Relaxed structures: R-3m Y2C(10-14) on P63/m Si3N4(10-10)

4 cells of Y2C(10-14) on 5 of Si3N4(10-10), with [20-2-1] along [1-210]; the film is strained by +2.8% and +0.5% in the plane and −1.3% along its normal. The learned potential PET-MAD placed the film on the substrate, for up to three pairs of terminations. DFT then relaxed up to 6 Å on each side of the interface, with the rest of the substrate held and the rest of the film rigid, and the same atoms of each slab alone.

The interface (20 C, 120 N, 90 Si and 40 Y atoms), relaxed in r2SCAN+rVV10:
270
Lattice="0 7.5971 0 -14.5136 0 0 0 0 43.2" pbc="T T F"
N -12.334 3.792 6.6
N -9.431 3.792 6.6
N -6.529 3.792 6.6
N -3.626 3.792 6.6
N -0.723 3.792 6.6
N -12.338 6.566 6.718
N -9.435 6.566 6.718
N -6.533 6.566 6.718
N -3.63 6.566 6.718
N -0.727 6.566 6.718
Si -13.79 7.366 6.779
Si -10.887 7.366 6.779
Si -7.984 7.366 6.779
Si -5.082 7.366 6.779
Si -2.179 7.366 6.779
N -13.789 1.39 6.902
N -10.886 1.39 6.902
N -7.983 1.39 6.902
N -5.08 1.39 6.902
N -2.178 1.39 6.902
Si -12.337 2.332 7.306
Si -9.434 2.332 7.306
Si -6.531 2.332 7.306
Si -3.629 2.332 7.306
Si -0.726 2.332 7.306
Si -12.336 5.009 7.674
Si -9.433 5.009 7.674
Si -6.531 5.009 7.674
Si -3.628 5.009 7.674
Si -0.725 5.009 7.674
N -13.788 5.274 8.629
N -10.885 5.274 8.629
N -7.982 5.274 8.629
N -5.079 5.274 8.629
N -2.177 5.274 8.629
N -12.336 2.349 9.063
N -9.434 2.349 9.063
N -6.531 2.349 9.063
N -3.628 2.349 9.063
N -0.725 2.349 9.063
Si -13.788 2.409 10.005
Si -10.885 2.409 10.005
Si -7.982 2.409 10.005
Si -5.079 2.409 10.005
Si -2.177 2.409 10.005
Si -13.789 5.399 10.366
Si -10.887 5.399 10.366
Si -7.984 5.399 10.366
Si -5.081 5.399 10.366
Si -2.179 5.399 10.366
N -12.339 6.233 10.808
N -9.436 6.233 10.808
N -6.533 6.233 10.808
N -3.63 6.233 10.808
N -0.728 6.233 10.808
N -13.788 1.015 11.024
N -10.886 1.015 11.024
N -7.983 1.015 11.024
N -5.08 1.015 11.024
N -2.177 1.015 11.024
N -13.788 3.803 11.03
N -10.886 3.803 11.03
N -7.983 3.803 11.03
N -5.08 3.803 11.03
N -2.177 3.803 11.03
Si -12.337 0.215 11.517
Si -9.434 0.215 11.517
Si -6.531 0.215 11.517
Si -3.628 0.215 11.517
Si -0.726 0.215 11.517
Si -13.788 3.583 12.752
Si -10.885 3.583 12.752
Si -7.983 3.583 12.752
Si -5.08 3.583 12.752
Si -2.177 3.583 12.752
N -12.337 0 13.231
N -9.434 0 13.231
N -6.531 0 13.231
N -3.628 0 13.231
N -0.726 0 13.231
N -12.337 2.776 13.252
N -9.434 2.776 13.252
N -6.531 2.776 13.252
N -3.628 2.776 13.252
N -0.726 2.776 13.252
N -13.788 5.169 13.453
N -10.885 5.169 13.453
N -7.983 5.169 13.453
N -5.08 5.169 13.453
N -2.177 5.169 13.453
Si -12.337 6.005 13.902
Si -9.434 6.005 13.902
Si -6.531 6.005 13.902
Si -3.628 6.005 13.902
Si -0.726 6.005 13.902
Si -12.337 1.377 14.274
Si -9.434 1.377 14.274
Si -6.531 1.377 14.274
Si -3.628 1.377 14.274
Si -0.726 1.377 14.274
N -13.788 1.406 15.223
N -10.885 1.406 15.223
N -7.983 1.406 15.223
N -5.08 1.406 15.223
N -2.177 1.406 15.223
N -12.337 6.191 15.625
N -9.434 6.191 15.625
N -6.531 6.191 15.625
N -3.628 6.191 15.625
N -0.726 6.191 15.625
Si -13.788 6.22 16.573
Si -10.885 6.22 16.573
Si -7.983 6.22 16.573
Si -5.08 6.22 16.573
Si -2.177 6.22 16.573
Si -13.788 1.592 16.946
Si -10.885 1.592 16.946
Si -7.983 1.592 16.946
Si -5.08 1.592 16.946
Si -2.177 1.592 16.946
N -12.337 2.428 17.395
N -9.434 2.428 17.395
N -6.531 2.428 17.395
N -3.628 2.428 17.395
N -0.726 2.428 17.395
N -13.788 0 17.617
N -10.885 0 17.617
N -7.983 0 17.617
N -5.08 0 17.617
N -2.177 0 17.617
N -13.788 4.821 17.596
N -10.885 4.821 17.596
N -7.983 4.821 17.596
N -5.08 4.821 17.596
N -2.177 4.821 17.596
Si -12.337 4.014 18.096
Si -9.434 4.014 18.096
Si -6.531 4.014 18.096
Si -3.628 4.014 18.096
Si -0.726 4.014 18.096
Si -13.788 7.382 19.331
Si -10.885 7.382 19.331
Si -7.983 7.382 19.331
Si -5.08 7.382 19.331
Si -2.177 7.382 19.331
N -12.332 3.821 19.826
N -9.439 3.821 19.826
N -6.54 3.838 19.802
N -3.628 3.844 19.796
N -0.716 3.838 19.802
N -5.087 1.403 19.942
N -2.169 1.403 19.942
N -12.336 6.583 19.862
N -9.434 6.583 19.862
N -6.53 6.588 19.88
N -3.628 6.589 19.899
N -0.727 6.588 19.88
N -13.775 1.393 19.952
N -10.885 1.388 19.968
N -7.995 1.393 19.952
Si -12.33 2.205 20.441
Si -9.44 2.205 20.441
Si -6.547 2.224 20.386
Si -3.628 2.23 20.368
Si -0.709 2.224 20.386
Si -12.333 5.188 20.9
Si -9.438 5.188 20.9
Si -6.536 5.177 20.913
Si -3.628 5.165 20.93
Si -0.721 5.177 20.913
N -5.094 5.145 21.903
N -2.162 5.145 21.903
N -13.773 5.216 21.883
N -10.885 5.226 21.882
N -7.998 5.216 21.883
N -6.568 2.416 22.08
N -0.688 2.416 22.08
N -3.628 2.453 22.056
N -12.328 2.297 22.163
N -9.442 2.297 22.163
Si -5.092 2.259 22.938
Si -2.164 2.26 22.938
Si -13.8 2.334 23.067
Si -7.97 2.334 23.066
Si -10.885 2.357 23.124
N -5.07 0.585 23.386
N -2.186 0.586 23.386
Si -13.761 5.129 23.637
Si -8.009 5.129 23.637
Si -10.885 5.183 23.639
Si -5.109 4.966 23.665
Si -2.147 4.966 23.665
N -13.931 0.836 24.003
N -7.838 0.836 24.002
N -10.885 0.893 24.119
Si -3.628 7.596 24.119
N -13.777 3.551 24.245
N -7.993 3.551 24.245
N -3.628 5.801 24.174
N -6.53 5.897 24.234
N -0.726 5.897 24.234
N -12.34 6.036 24.24
N -9.43 6.035 24.24
N -5.095 3.347 24.266
N -2.161 3.348 24.266
N -10.885 3.614 24.261
Si -6.295 0.056 24.47
Si -0.961 0.057 24.471
Si -12.44 0.169 24.683
Si -9.329 0.168 24.683
Y -3.627 2.392 25.817
Y -14.445 2.317 26.076
Y -7.323 2.317 26.076
Y -10.884 2.295 26.219
C -5.789 0.342 26.267
C -1.466 0.343 26.268
C -12.571 0.404 26.49
C -9.197 0.404 26.49
Y -3.627 6.451 26.578
Y -14.387 6.175 26.67
Y -10.884 6.181 26.666
Y -7.382 6.175 26.67
Y -5.506 0.452 28.805
Y -1.748 0.452 28.805
Y -12.67 0.41 28.91
Y -9.098 0.41 28.91
C -7.238 6.297 29.04
C -0.016 6.297 29.04
C -3.627 6.39 28.999
Y -5.418 4.604 29.112
Y -1.837 4.604 29.112
C -10.884 6.283 29.053
Y -12.699 4.523 29.163
Y -9.069 4.523 29.163
Y -10.885 6.216 31.506
Y -7.256 6.216 31.506
Y -3.628 6.216 31.506
Y 0.001 6.216 31.506
C -12.699 4.506 31.579
C -9.07 4.506 31.579
C -5.442 4.506 31.579
C -1.813 4.506 31.579
Y -10.885 2.796 31.65
Y -7.256 2.796 31.65
Y -3.628 2.796 31.65
Y 0.001 2.796 31.65
Y -12.699 0.998 34.092
Y -9.07 0.998 34.092
Y -5.442 0.998 34.092
Y -1.813 0.998 34.092
C -10.886 2.702 34.119
C -7.257 2.702 34.119
C -3.629 2.702 34.119
C 0 2.702 34.119
Y -12.699 4.416 34.067
Y -9.07 4.416 34.067
Y -5.442 4.416 34.067
Y -1.813 4.416 34.067
C -12.72 0.803 36.479
C -9.091 0.803 36.479
C -5.463 0.803 36.479
C -1.835 0.803 36.479
Y -14.493 2.528 36.532
Y -10.865 2.528 36.532
Y -7.236 2.528 36.532
Y -3.608 2.528 36.532
Y -10.929 6.833 36.67
Y -7.3 6.833 36.67
Y -3.672 6.833 36.67
Y -0.043 6.833 36.67

The strained slab of R-3m Y2C(10-14) alone (20 C and 40 Y atoms), relaxed in r2SCAN+rVV10:
60
Lattice="0 7.5971 0 -14.5136 0 0 0 0 24" pbc="T T F"
Y -14.501 2.25 6.923
Y -3.614 2.249 6.927
Y -10.872 2.254 6.918
Y -7.243 2.251 6.924
C -12.686 0.681 7.114
C -9.058 0.682 7.115
C -5.43 0.677 7.116
C -1.8 0.676 7.115
Y -14.499 6.555 7.062
Y -10.872 6.559 7.06
Y -7.245 6.558 7.062
Y -3.615 6.555 7.063
Y -12.684 0.477 9.49
Y -9.058 0.478 9.49
Y -5.429 0.478 9.491
Y -1.799 0.477 9.491
Y -12.684 4.615 9.527
Y -9.056 4.615 9.527
Y -5.428 4.615 9.528
Y -1.799 4.614 9.528
C -14.498 6.359 9.457
C -10.871 6.36 9.457
C -7.243 6.36 9.457
C -3.614 6.359 9.457
Y -14.498 6.219 11.932
Y -10.87 6.219 11.932
Y -7.241 6.219 11.932
Y -3.613 6.219 11.932
C -12.684 4.509 12.004
C -9.055 4.509 12.004
C -5.427 4.509 12.004
C -1.798 4.509 12.004
Y -14.498 2.799 12.076
Y -10.87 2.799 12.076
Y -7.241 2.799 12.076
Y -3.613 2.799 12.076
Y -12.684 1 14.517
Y -9.055 1 14.517
Y -5.427 1 14.517
Y -1.798 1 14.517
C -14.499 2.704 14.545
C -10.871 2.704 14.545
C -7.242 2.704 14.545
C -3.614 2.704 14.545
Y -12.684 4.419 14.492
Y -9.055 4.419 14.492
Y -5.427 4.419 14.492
Y -1.799 4.419 14.492
C -12.705 0.806 16.904
C -9.077 0.806 16.904
C -5.448 0.806 16.904
C -1.82 0.806 16.904
Y -14.478 2.53 16.957
Y -10.85 2.53 16.957
Y -7.222 2.53 16.957
Y -3.593 2.53 16.957
Y -10.914 6.836 17.096
Y -7.285 6.836 17.096
Y -3.657 6.836 17.096
Y -0.029 6.836 17.096
